Relaxed structures: R-3 NiTiO3(0001) on P-3m1 SrMg2As2(0001)

3 cells of NiTiO3(0001) on 4 of SrMg2As2(0001), with [1-100] along [11-20]; the film is strained by +1.3% and +1.3% in the plane and −0.5% along its normal. The learned potential PET-MAD placed the film on the substrate, for up to three pairs of terminations. DFT then relaxed up to 6 Å on each side of the interface, with the rest of the substrate held and the rest of the film rigid, and the same atoms of each slab alone.

The strained slab of R-3 NiTiO3(0001) alone (24 Ni, 72 O and 24 Ti atoms), relaxed in r2SCAN+rVV10:
120
Lattice="8.804 0 0 -4.402 7.6245 0 0 0 30.24" pbc="T T F"
Ni 2.272 0.176 6.813
Ni 6.674 2.717 6.813
Ni 2.272 5.258 6.813
O 6.627 0.914 7.248
O 3.857 1.036 7.248
O 0.734 1.118 7.248
O 2.225 3.455 7.248
O -0.545 3.577 7.248
O 5.136 3.66 7.248
O -2.177 5.997 7.248
O 3.857 6.119 7.248
O 0.734 6.201 7.248
Ti 8.141 0.176 8.044
Ti 3.739 2.717 8.044
Ti -0.663 5.258 8.044
Ti 5.207 0.176 8.563
Ti 0.805 2.717 8.563
Ti 5.207 5.259 8.563
O -0.583 1.743 9.413
O 5.058 1.864 9.412
O 2.342 2.002 9.413
O 3.819 4.285 9.413
O 0.656 4.406 9.412
O -2.06 4.544 9.413
O -0.583 6.826 9.413
O -3.746 6.947 9.412
O 2.342 7.085 9.413
Ni 2.273 0.176 10.341
Ni 6.675 2.717 10.341
Ni 2.273 5.259 10.341
Ni 8.143 0.176 10.822
Ni 3.741 2.717 10.822
Ni -0.661 5.258 10.822
O 3.666 0.833 11.737
O 1.009 1.052 11.735
O 6.549 1.183 11.737
O -0.736 3.374 11.737
O 5.411 3.593 11.735
O 2.147 3.725 11.737
O 3.666 5.916 11.737
O 1.009 6.135 11.735
O -2.255 6.267 11.737
Ti 5.208 0.175 12.559
Ti 0.807 2.717 12.559
Ti 5.208 5.258 12.559
Ti 2.273 0.175 13.15
Ti 6.676 2.717 13.15
Ti 2.273 5.258 13.15
O 5.336 1.709 13.974
O 2.069 1.84 13.973
O -0.584 2.06 13.973
O 0.934 4.251 13.974
O -2.333 4.382 13.973
O 3.817 4.601 13.973
O -3.468 6.792 13.974
O 2.069 6.923 13.973
O -0.584 7.143 13.973
Ni 8.143 0.176 14.86
Ni 3.741 2.717 14.86
Ni -0.661 5.258 14.86
Ni 5.208 0.175 15.381
Ni 0.806 2.717 15.381
Ni 5.208 5.258 15.381
O 0.731 0.833 16.268
O 6.878 1.052 16.266
O 3.615 1.183 16.268
O 5.133 3.374 16.268
O 2.476 3.593 16.266
O -0.787 3.725 16.268
O 0.731 5.916 16.268
O -1.926 6.135 16.266
O 3.615 6.267 16.268
Ti 2.274 0.175 17.09
Ti 6.676 2.717 17.09
Ti 2.274 5.258 17.09
Ti 8.143 0.175 17.681
Ti 3.741 2.717 17.681
Ti -0.661 5.258 17.681
O 2.401 1.709 18.505
O -0.865 1.84 18.504
O 5.285 2.06 18.504
O -2.001 4.251 18.505
O 3.537 4.382 18.504
O 0.883 4.601 18.504
O 2.401 6.792 18.505
O -0.865 6.923 18.504
O -3.519 7.143 18.504
Ni 5.207 0.176 19.399
Ni 0.805 2.718 19.399
Ni 5.207 5.259 19.399
Ni 2.273 0.176 19.967
Ni 6.675 2.717 19.967
Ni 2.273 5.259 19.967
O 6.615 0.896 20.901
O 3.884 1.031 20.899
O 0.729 1.14 20.901
O 2.213 3.437 20.901
O -0.518 3.573 20.899
O 5.131 3.681 20.901
O -2.189 5.979 20.901
O 3.883 6.114 20.899
O 0.729 6.223 20.901
Ti 8.143 0.174 21.758
Ti 3.741 2.716 21.758
Ti -0.661 5.257 21.758
Ti 5.209 0.174 22.273
Ti 0.807 2.716 22.273
Ti 5.209 5.257 22.273
O -0.528 1.739 23.082
O 5.029 1.82 23.084
O 2.322 2.047 23.081
O 3.873 4.281 23.082
O 0.627 4.362 23.084
O -2.08 4.589 23.081
O -0.529 6.822 23.082
O -3.775 6.903 23.084
O 2.322 7.13 23.081
Ni 2.274 0.175 23.388
Ni 6.676 2.717 23.388
Ni 2.274 5.258 23.388
